Relaxed point defects in CdSiP2 (Pna21)

Each is one defect in a periodic cell, named by the atoms that it adds and removes. Nearby atoms may have rearranged, and its site needn't be the most stable one. Unless it was free, the lattice is the bulk crystal's, which may come from another functional.

Cd in place of one P atom (Cd41P79Si40, charge +3), relaxed in r2SCAN:
160
Lattice="0 15.9633 0 6.6347 7.9816 -12.8809 -13.2694 7.9816 -6.4405" pbc="T T T"
P -6.197 16.74 -17.096
P -2.898 18.996 -17.111
P -6.255 24.787 -17.092
P -2.954 27.065 -17.085
P -2.597 14.765 -16.794
P -2.569 22.783 -16.796
P -5.906 29.089 -16.789
Cd -5.988 21.083 -16.711
Si -3.754 12.953 -16.125
Si -7.082 14.923 -16.114
Si -0.45 14.945 -16.128
Cd -0.478 18.956 -16.083
Si -3.359 20.854 -16.073
Si -0.395 22.965 -16.116
Cd -3.895 24.916 -16.067
Cd -7.216 27.007 -16.089
Cd -0.589 26.97 -16.101
Cd -3.862 16.861 -16.05
Cd -7.524 18.55 -16.026
Si -7.431 23.266 -16.041
P -3.691 12.804 -13.871
P 2.933 12.818 -13.879
P -7.003 15.12 -13.861
P -0.372 15.12 -13.872
P -3.638 20.797 -13.876
P 2.951 20.804 -13.869
P -7.06 23.136 -13.86
P -0.358 23.1 -13.863
P -0.721 10.809 -13.552
P 2.573 17.153 -13.57
P 2.594 25.097 -13.552
P -4.018 17.108 -13.529
P -7.339 18.798 -13.547
P -0.716 18.806 -13.546
P -4.031 25.1 -13.54
P -7.352 26.781 -13.55
Si -2.874 10.969 -12.9
Si 3.717 10.971 -12.928
Cd 0.566 12.946 -12.886
Cd -6.042 12.955 -12.877
Cd -9.37 14.99 -12.882
Cd -2.723 14.956 -12.873
Cd 3.837 15.017 -12.946
Si -6.173 16.955 -12.897
Si 0.423 16.97 -12.915
Si -2.869 18.924 -12.879
Si -9.522 18.956 -12.894
Si 3.749 18.955 -12.911
Cd -6.058 20.95 -12.895
Cd 0.6 20.935 -12.873
Cd -2.709 22.999 -12.862
Cd 3.904 22.966 -12.883
Si -6.184 24.98 -12.892
Si 0.438 24.957 -12.903
Si -9.51 26.94 -12.898
Cd -9.44 22.976 -12.836
P 3.609 11.195 -10.673
P 0.28 16.814 -10.659
P 0.35 8.826 -10.644
P -9.591 11.132 -10.64
P -2.976 11.125 -10.647
P -6.278 16.816 -10.647
P -9.589 19.112 -10.641
P -2.971 19.109 -10.632
P 3.698 19.127 -10.648
P -6.273 24.788 -10.645
P 3.834 14.86 -10.373
P -5.926 21.122 -10.355
P 4.03 6.836 -10.331
P -5.932 13.14 -10.333
P 0.651 13.129 -10.329
P -9.244 14.815 -10.329
P -2.633 14.799 -10.327
P 0.719 21.119 -10.328
P -9.251 22.784 -10.311
P -2.607 22.781 -10.326
Cd -3.908 8.953 -9.66
Cd 2.692 8.953 -9.663
Cd -7.218 11.007 -9.685
Cd -0.627 10.981 -9.655
Si -10.384 12.989 -9.694
Si -3.778 12.973 -9.684
Si -7.083 14.964 -9.693
Si -0.485 14.96 -9.673
Cd -10.549 16.941 -9.664
Cd -3.918 16.933 -9.656
Cd -7.225 18.988 -9.664
Cd -0.606 19.01 -9.652
Si -10.408 20.956 -9.682
Si -3.768 20.964 -9.686
Si 2.876 20.973 -9.676
Si -7.088 22.942 -9.693
Si -0.445 22.935 -9.677
Cd -10.543 24.923 -9.672
Si 2.776 13.001 -9.638
Cd 2.586 17.071 -9.647
P 2.951 4.838 -7.417
P -0.355 7.134 -7.418
P -10.262 12.815 -7.412
P -3.673 12.81 -7.429
P 2.935 12.824 -7.402
P -6.983 15.124 -7.434
P -0.368 15.124 -7.419
P -10.325 20.78 -7.427
P -3.689 20.799 -7.429
P -6.996 23.095 -7.437
P -10.651 9.13 -7.114
P -4.02 9.136 -7.113
P 2.611 9.146 -7.111
P -7.31 10.811 -7.132
P -0.712 10.804 -7.109
P -10.678 17.119 -7.1
P -4.026 17.124 -7.109
P 2.595 17.137 -7.108
P -7.352 18.79 -7.116
P -0.715 18.798 -7.105
Cd -12.721 12.866 -6.889
Cd -2.726 7.002 -6.456
Si -12.803 8.953 -6.476
Si -6.177 8.975 -6.485
Si 0.448 8.987 -6.464
Si -9.457 10.934 -6.505
Si -2.871 10.963 -6.468
Cd -6.028 12.958 -6.458
Cd -9.338 15.013 -6.477
Si -12.841 16.99 -6.483
Si -6.182 16.976 -6.474
Si 0.433 16.974 -6.46
Si -9.507 18.94 -6.465
Si -2.876 18.951 -6.473
Cd -12.684 20.917 -6.46
Cd -6.051 20.922 -6.454
Cd -9.354 22.943 -6.464
Cd 0.585 4.961 -6.433
Cd 0.556 12.945 -6.435
Cd -2.735 14.986 -6.447
P -6.271 8.803 -4.223
P 0.363 8.825 -4.202
P -2.958 11.137 -4.21
P -6.265 16.826 -4.209
P 0.366 16.8 -4.199
P -2.965 19.115 -4.21
P -5.929 5.15 -3.904
P 0.71 5.153 -3.863
P -2.618 6.823 -3.898
P -5.92 13.145 -3.904
P 0.707 13.136 -3.888
P -2.611 14.805 -3.895
Cd -0.605 3.001 -3.253
Si -3.776 5 -3.259
Si -0.465 6.985 -3.257
Cd -3.903 8.966 -3.241
Cd -0.593 11.003 -3.244
Si -3.76 12.982 -3.247
Si -0.455 14.955 -3.248
Cd -3.895 16.941 -3.228
P -0.414 7.16 -0.975
P -0.369 15.107 -0.987
P -0.752 2.763 -0.659
P -0.732 10.813 -0.685

Si in place of one P atom (Cd40P79Si41, charge -1), relaxed in r2SCAN:
160
Lattice="0 15.9633 0 6.6347 7.9816 -12.8809 -13.2694 7.9816 -6.4405" pbc="T T T"
P -6.299 16.806 -17.089
P -2.902 19.111 -17.087
P -6.294 24.81 -17.086
P -2.959 27.082 -17.085
P -2.62 14.813 -16.77
Si -5.95 21.083 -16.8
P -2.571 22.771 -16.763
P -5.923 29.097 -16.774
Si -3.763 12.976 -16.134
Si -7.084 14.955 -16.138
Si -0.456 14.957 -16.134
Cd -3.93 16.973 -16.125
Cd -7.205 19.014 -16.11
Cd -0.562 18.979 -16.114
Si -3.759 20.956 -16.131
Si -7.11 22.942 -16.137
Si -0.429 22.955 -16.133
Cd -3.921 24.882 -16.126
Cd -7.224 26.967 -16.116
Cd -0.593 26.958 -16.111
P -3.681 12.811 -13.872
P 2.951 12.814 -13.874
P -6.996 15.119 -13.874
P -0.364 15.117 -13.871
P -3.658 20.784 -13.859
P 2.955 20.795 -13.87
P -7.011 23.124 -13.862
P -0.36 23.108 -13.868
P -0.712 10.809 -13.556
P -4.029 17.129 -13.559
P 2.614 17.117 -13.552
P -0.701 18.787 -13.558
P -4.033 25.102 -13.562
P 2.608 25.107 -13.554
P -7.347 26.78 -13.558
P -7.36 18.771 -13.543
Si -2.874 10.959 -12.913
Si 3.771 10.966 -12.912
Cd 0.593 12.946 -12.886
Cd -6.049 12.95 -12.892
Cd -9.361 14.987 -12.895
Cd -2.735 14.994 -12.899
Cd 3.927 14.974 -12.876
Si -6.19 16.968 -12.905
Si 0.452 16.966 -12.912
Si -9.507 18.942 -12.905
Si -2.86 18.948 -12.901
Si 3.768 18.946 -12.912
Cd -6.046 20.927 -12.944
Cd 0.587 20.93 -12.895
Cd -9.361 22.967 -12.888
Cd -2.733 22.962 -12.899
Cd 3.909 22.972 -12.894
Si -6.195 24.955 -12.903
Si 0.451 24.952 -12.907
Si -9.506 26.932 -12.916
P -9.588 11.131 -10.658
P 3.669 11.128 -10.657
P 0.336 16.811 -10.652
P 3.674 19.116 -10.65
P 0.361 8.821 -10.646
P -2.957 11.128 -10.65
P -6.269 16.803 -10.641
P -9.594 19.112 -10.644
P -2.958 19.112 -10.642
P -6.273 24.789 -10.642
P -5.934 21.121 -10.361
P 4.022 6.821 -10.34
P -5.931 13.134 -10.335
P 0.706 13.135 -10.331
P -9.24 14.804 -10.342
P -2.617 14.799 -10.339
P 3.983 14.838 -10.325
P 0.703 21.119 -10.34
P -9.25 22.786 -10.332
P -2.615 22.78 -10.34
Cd -3.91 8.954 -9.672
Cd 2.732 8.966 -9.671
Cd -7.227 10.997 -9.668
Cd -0.588 11 -9.675
Si -10.394 12.978 -9.695
Si -3.771 12.977 -9.692
Si 2.874 12.984 -9.701
Si -7.085 14.96 -9.682
Si -0.456 14.956 -9.695
Cd -10.543 16.935 -9.66
Cd -3.907 16.937 -9.67
Cd 2.697 16.951 -9.669
Cd -7.222 18.985 -9.679
Cd -0.597 18.987 -9.668
Si -10.401 20.96 -9.684
Si -3.782 20.962 -9.696
Si 2.863 20.965 -9.695
Si -7.088 22.938 -9.689
Si -0.458 22.939 -9.693
Cd -10.542 24.928 -9.66
P 2.946 4.834 -7.435
P -0.37 7.142 -7.432
P -10.32 12.803 -7.449
P -3.686 12.813 -7.43
P 2.957 12.811 -7.435
P -7.011 15.119 -7.42
P -0.364 15.121 -7.432
P -10.315 20.793 -7.424
P -3.69 20.793 -7.435
P -7.002 23.099 -7.425
P -10.667 9.146 -7.111
P -4.026 9.145 -7.118
P 2.603 9.139 -7.117
P -7.343 10.807 -7.119
P -0.709 10.814 -7.121
P -10.664 17.117 -7.11
P -4.026 17.122 -7.118
P 2.602 17.126 -7.115
P -7.347 18.789 -7.119
P -0.71 18.794 -7.115
Cd -2.737 7.002 -6.457
Si -12.832 8.993 -6.469
Si -6.185 8.987 -6.47
Si 0.447 8.99 -6.474
Si -9.503 10.97 -6.463
Si -2.867 10.967 -6.47
Cd 0.601 12.949 -6.453
Cd -2.728 14.985 -6.451
Si -12.827 16.966 -6.463
Si -6.185 16.968 -6.471
Si 0.446 16.97 -6.468
Si -9.506 18.941 -6.466
Si -2.872 18.948 -6.474
Cd 0.587 4.972 -6.447
Cd -6.053 12.946 -6.444
Cd -12.676 12.953 -6.419
Cd -9.385 14.963 -6.428
Cd -12.681 20.924 -6.444
Cd -6.052 20.927 -6.447
Cd -9.373 22.974 -6.444
P -6.254 8.813 -4.209
P 0.366 8.83 -4.216
P -2.95 11.134 -4.21
P -6.245 16.819 -4.209
P 0.366 16.807 -4.209
P -2.949 19.122 -4.216
P -5.929 5.151 -3.894
P 0.712 5.16 -3.9
P -2.608 6.821 -3.907
P -5.909 13.144 -3.893
P 0.712 13.137 -3.897
P -2.601 14.806 -3.897
Si -3.766 5.002 -3.252
Si -0.45 6.987 -3.255
Cd -0.586 3.021 -3.236
Cd -3.895 8.955 -3.224
Cd -0.584 10.999 -3.229
Si -3.756 12.984 -3.249
Si -0.445 14.959 -3.248
Cd -3.889 16.949 -3.223
P -0.356 7.139 -1.007
P -0.357 15.115 -0.988
P -0.719 2.822 -0.7
P -0.709 10.811 -0.681
